Relaxed crystal structures

GdScS3 (Pnma), relaxed in r2SCAN+rVV10:
{"group": "Pnma", "cell": {"a": 7.047, "b": 9.473, "c": 6.38}, "sites": [["Gd", "4c", 0.1009, 0.25, 0.9607], ["Sc", "4b", 0, 0, 0.5], ["S", "4c", 0.4555, 0.25, 0.1397], ["S", "8d", 0.3154, 0.0676, 0.6747]]}

BaUS3 (Pnma), relaxed in r2SCAN+rVV10:
{"group": "Pnma", "cell": {"a": 7.549, "b": 10.373, "c": 7.172}, "sites": [["Ba", "4c", 0.0658, 0.25, 0.9813], ["U", "4b", 0, 0, 0.5], ["S", "4c", 0.4781, 0.25, 0.0898], ["S", "8d", 0.3022, 0.0461, 0.7001]]}

LaThS3 (R3c), relaxed in r2SCAN+rVV10:
{"group": "R3c", "cell": {"a": 7.228, "c": 18.951}, "sites": [["La", "6a", 0, 0, 0], ["Th", "6a", 0, 0, 0.2003], ["S", "18b", -0.0197, 0.2892, 0.1042]]}

CsUS3 (Pm-3m), relaxed in r2SCAN+rVV10:
{"group": "Pm-3m", "cell": {"a": 5.22}, "sites": [["Cs", "1a", 0, 0, 0], ["U", "1b", 0.5, 0.5, 0.5], ["S", "3c", 0, 0.5, 0.5]]}

AcThS3 (Pnma), relaxed in r2SCAN+rVV10:
{"group": "Pnma", "cell": {"a": 11.155, "b": 4.158, "c": 10.798}, "sites": [["Th", "4c", 0.9884, 0.25, 0.3156], ["Ac", "4c", 0.3061, 0.25, 0.5048], ["S", "4c", 0.0458, 0.25, 0.8643], ["S", "4c", 0.8852, 0.25, 0.5565], ["S", "4c", 0.2291, 0.25, 0.2109]]}
